Relaxed crystal structures

Sr3MgSb2O9 (P-3m1), relaxed in r2SCAN:
{"group": "P-3m1", "cell": {"a": 5.638, "c": 6.935}, "sites": [["Sr", "1a", 0, 0, 0], ["Sr", "2d", "1/3", "2/3", 0.3481], ["Mg", "1b", 0, 0, 0.5], ["Sb", "2d", "1/3", "2/3", 0.8264], ["O", "3e", 0.5, 0, 0], ["O", "6i", 0.1687, 0.8313, 0.674]]}

Rb2Sr3I8 (C2/m), relaxed in r2SCAN:
{"group": "C2/m", "cell": {"a": 17.917, "b": 9.72, "c": 8.328, "beta": 108.63}, "sites": [["Rb", "4i", 0.265, 0, 0.8381], ["Sr", "2a", 0, 0, 0], ["Sr", "4h", 0, 0.2591, 0.5], ["I", "4i", 0.1053, 0, 0.4086], ["I", "4i", 0.3845, 0, 0.5547], ["I", "8j", 0.1098, 0.232, 0.8993]]}

Rb2Sr3I8 (R-3m), relaxed in r2SCAN:
{"group": "R-3m", "cell": {"a": 9.649, "c": 25.586}, "sites": [["Rb", "6c", 0, 0, 0.1592], ["Sr", "9e", 0.5, 0, 0], ["I", "6c", 0, 0, 0.4044], ["I", "18h", 0.8253, 0.1747, 0.0723]]}

RbSrI3 (Cmcm), relaxed in r2SCAN:
{"group": "Cmcm", "cell": {"a": 4.802, "b": 15.774, "c": 12.173}, "sites": [["Rb", "4c", 0, 0.2514, 0.25], ["Sr", "4a", 0, 0, 0], ["I", "4c", 0, 0.9267, 0.25], ["I", "8f", 0, 0.6376, 0.4434]]}
